Relaxed surfaces of Tl2Ru2O7 (Fd-3m)

Miller indices refer to the conventional cell with roughly a = 10.2 Å. A slab's termination, or an adsorbate's site, needn't be the most stable one. Unless it was free, the lattice is the bulk crystal's, which may come from another functional.

A (210) slab (70 O, 20 Ru and 20 Tl atoms, net moment 2 μB), relaxed in r2SCAN with the first 40 atoms held:
110
Lattice="10.2271 0 0 -5.1136 11.4093 0 0 0 25.6342" pbc="T T F"
O 3.835 4.418 10.852
O 6.392 3.759 11.103
Tl 2.557 2.279 11.21
Ru 7.67 2.279 11.21
Tl 0 7.984 11.21
Ru 5.114 7.984 11.21
O 8.949 0.8 11.317
O 1.278 0.14 11.567
O -1.278 6.271 11.781
O 1.798 6.271 11.781
O 5.872 6.271 11.781
O 6.392 0.993 11.995
O 3.835 0.334 12.246
Tl 0 4.559 12.353
Ru 5.114 4.559 12.353
Ru -2.557 10.263 12.353
Tl 2.557 10.263 12.353
O -3.835 8.784 12.459
O 3.835 8.124 12.71
O 1.278 2.846 12.924
O 4.355 2.846 12.924
O 8.429 2.846 12.924
O -1.278 8.977 13.138
O 1.278 8.318 13.389
Tl 0 1.133 13.495
Ru 5.114 1.133 13.495
Tl -2.557 6.838 13.495
Ru 2.557 6.838 13.495
O 3.835 5.358 13.602
O 6.392 4.699 13.853
O -3.315 10.83 14.067
O 0.759 10.83 14.067
O 3.835 10.83 14.067
O 1.278 5.552 14.281
O -1.278 4.893 14.531
Tl 2.557 3.413 14.638
Ru 7.67 3.413 14.638
Ru 0 9.117 14.638
Tl 5.114 9.117 14.638
O 6.392 1.933 14.745
O 0.378 7.325 6.424
O 6.846 0.793 6.675
O -3.102 8.356 7.334
O 3.817 8.393 7.269
Tl 2.338 1.001 7.399
O 1.276 3.528 7.554
O 9.045 2.536 7.659
Ru 7.854 1.245 7.941
Ru -0.058 6.773 7.926
Tl 5.176 6.982 7.875
O -1.258 10.332 8.195
O 6.235 5.193 8.29
O -0.793 5.164 8.382
O 3.281 5.164 8.416
O 3.766 11.285 8.6
Ru -2.543 9.169 8.825
Ru 0.095 3.412 8.862
Tl 4.967 3.606 8.997
Tl 2.78 9.026 8.952
O -3.854 10.507 8.974
O -1.169 7.714 9.139
O 1.259 7.002 9.256
O 3.901 1.8 9.404
O 6.881 1.754 9.433
O 0.767 1.727 9.544
O 6.434 7.81 9.778
Tl 7.6 5.635 10.042
Ru 2.569 5.675 10.012
O 3.804 7.205 10.046
Ru 0.024 0.005 10.067
Tl -0.21 11.349 10.061
O 1.248 4.231 10.209
O -1.315 3.547 10.409
O 1.36 9.78 10.414
O -1.795 9.698 10.684
O 4.341 9.694 10.67
O 3.78 1.26 14.928
O -0.646 7.388 15.159
O 3.364 7.375 15.155
O 6.438 7.425 15.202
O 8.928 2.145 15.476
O 1.284 1.465 15.649
Tl 5.043 5.697 15.734
Tl 7.589 0.099 15.803
Ru 0.038 5.699 15.768
O -1.277 9.964 15.777
Ru -2.57 11.371 15.851
O 1.355 9.2 16.065
O 0.735 3.996 16.283
O 3.874 3.851 16.41
O 6.904 4.027 16.39
O -3.868 10.185 16.692
Tl 4.936 2.102 16.819
Ru 2.654 7.827 16.847
Ru 0.16 2.281 17.042
O 1.303 6.598 16.96
O -1.248 5.751 17.305
Tl -2.499 8.078 17.299
Ru 4.523 10.258 17.309
O 3.273 0.566 17.435
O 6.316 0.726 17.474
O 4.01 6.696 17.512
O 9.792 0.596 17.619
Ru 7.925 4.401 17.899
O 3.299 9.177 18.073
Tl -0.034 10.245 18.208
O 1.408 2.413 18.273
O -1.256 3.013 18.254
Tl 2.489 4.723 18.451
O 6.898 4.913 19.145

A (100) slab (56 O, 16 Ru and 16 Tl atoms), relaxed in r2SCAN:
88
Lattice="10.1992 0 0 0 10.2271 0 0 0 24.6471" pbc="T T F"
O 8.845 0.593 7.166
O 9.004 7.077 7.165
O 3.826 8.95 7.391
O 6.925 8.898 7.454
O 0.726 8.999 7.454
O 6.349 1.355 7.936
O 1.3 6.315 7.936
Tl 10.053 2.555 8.143
Tl 7.797 5.116 8.142
Ru 7.696 0.001 8.321
Ru 10.153 7.67 8.32
Tl 5.14 7.969 8.628
Tl 2.51 9.929 8.628
Ru 5.155 2.477 8.685
Ru 2.495 5.194 8.685
O 3.825 3.836 8.916
O 8.925 8.949 9.242
O 1.304 1.139 9.623
O 6.346 6.532 9.623
O 8.351 1.203 9.784
O 4.222 1.277 9.786
O 6.324 3.42 9.8
O 1.326 4.25 9.8
O 3.428 6.395 9.785
O 9.499 6.467 9.784
O 1.252 8.361 9.902
O 6.398 9.537 9.901
O 8.925 3.835 10.33
O 3.825 8.949 10.405
Ru 7.646 2.597 10.992
Ru 0.005 5.073 10.993
Tl 7.737 7.691 10.962
Tl 10.113 10.206 10.962
Ru 5.096 0.045 11.115
Tl 2.427 2.445 11.122
Tl 5.223 5.226 11.122
Ru 2.554 7.625 11.115
O 6.326 1.409 11.845
O 1.324 6.262 11.845
O 0.763 3.715 12.227
O 3.825 3.836 12.248
O 6.887 3.956 12.226
O 8.906 1.765 12.283
O 8.944 5.904 12.283
O 3.806 0.791 12.364
O 3.844 6.879 12.364
O 1.787 8.828 12.421
O 8.925 8.948 12.399
O 5.863 9.069 12.421
O 1.227 1.148 12.802
O 6.424 6.522 12.802
Tl 7.527 0.112 13.525
Ru 10.196 2.511 13.532
Ru 7.654 5.158 13.532
Tl 0.124 7.558 13.525
Tl 5.013 2.578 13.685
Tl 2.637 5.092 13.685
Ru 5.105 7.71 13.655
Ru 2.546 10.187 13.655
O 8.925 3.835 14.242
O 3.826 8.949 14.317
O 1.299 3.247 14.746
O 6.351 4.423 14.745
O 6.426 8.534 14.847
O 1.225 9.364 14.847
O 9.322 1.28 14.861
O 3.252 1.353 14.863
O 4.399 6.317 14.863
O 8.528 6.389 14.862
O 6.404 1.418 15.024
O 1.246 6.252 15.024
O 3.825 3.835 15.405
O 8.925 8.948 15.731
Ru 0.055 0.08 15.962
Tl 7.609 2.855 16.019
Tl 0.041 4.815 16.019
Ru 7.595 7.589 15.962
Ru 2.597 2.556 16.326
Ru 5.053 5.114 16.327
Tl 4.953 0.002 16.505
Tl 2.698 7.668 16.505
O 1.25 1.202 16.712
O 6.4 6.469 16.712
O 5.826 3.784 17.193
O 1.825 3.886 17.193
O 8.925 3.834 17.256
O 3.746 1.964 17.481
O 3.904 5.706 17.482
